Relaxed point defects in Sr5Bi2Te2 (P21/c)

Each is one defect in a periodic cell, named by the atoms that it adds and removes. Nearby atoms may have rearranged, and its site needn't be the most stable one. Unless it was free, the lattice is the bulk crystal's, which may come from another functional.

One Te vacancy (Bi16Sr40Te15), relaxed in r2SCAN+rVV10:
71
Lattice="5.6827 -9.119 7.9209 0 18.238 0 -1.5263 -9.119 23.7594" pbc="T T T"
Sr 0.012 9.086 0.029
Sr 1.823 -1.96 3.538
Sr 1.683 7.159 3.461
Bi 1.289 4.114 5.363
Bi 1.302 13.239 5.388
Sr 4.276 5.757 6.092
Sr 4.282 -3.376 6.247
Bi 2.599 -0.454 6.523
Bi 2.57 8.664 6.464
Sr -0.003 -2.618 7.488
Sr 0.001 6.496 7.483
Sr 5.676 9.114 7.921
Sr 2.096 2.624 8.348
Sr 2.078 11.72 8.345
Bi -0.5 0.447 9.343
Te 5.277 6.145 9.288
Bi -0.504 9.557 9.34
Sr 2.487 -1.175 10.078
Sr 2.491 7.924 10.073
Bi 0.798 -4.114 10.443
Te 4.288 -7.534 10.505
Te 4.299 1.579 10.514
Bi 0.78 4.999 10.453
Sr 3.883 -4.551 11.839
Sr 3.884 4.559 11.883
Sr 0.267 1.945 12.314
Sr 0.288 11.054 12.31
Te 3.493 -1.595 13.227
Te 3.473 7.533 13.247
Sr 5.276 -7.933 13.677
Sr 5.273 1.191 13.683
Sr 0.696 -3.371 14.034
Sr 0.687 5.749 14.043
Te 2.503 -6.139 14.458
Te 2.482 2.97 14.471
Sr 2.076 -9.114 15.84
Sr 2.076 -0.005 15.836
Te 1.664 -2.974 17.212
Te 1.669 6.145 17.213
Sr 3.464 -5.747 17.64
Sr 3.468 3.367 17.641
Sr -1.122 -1.19 18.01
Sr -1.121 7.931 18.008
Te 0.679 -7.529 18.438
Te 0.684 1.58 18.434
Sr 3.879 -11.057 19.367
Sr 3.882 -1.946 19.366
Sr 0.262 -4.556 19.811
Sr 0.271 4.553 19.81
Bi 3.373 -5.004 21.225
Te -0.156 -1.598 21.193
Bi 3.387 4.116 21.21
Te -0.13 7.533 21.173
Sr 1.661 -7.926 21.612
Sr 1.66 1.183 21.606
Bi 4.656 -9.565 22.339
Bi 4.661 -0.44 22.334
Te -1.143 -6.126 22.424
Te -1.134 2.962 22.4
Sr 2.078 -11.737 23.329
Sr 2.084 -2.613 23.33
Sr 4.156 -6.5 24.199
Sr 4.155 2.616 24.192
Bi 1.565 -8.665 25.192
Bi 1.573 0.441 25.189
Sr -0.142 -5.71 25.554
Sr -0.135 3.37 25.557
Bi 2.855 -13.239 26.301
Bi 2.851 -4.108 26.295
Sr 2.351 -7.175 28.151
Sr 2.35 1.946 28.154
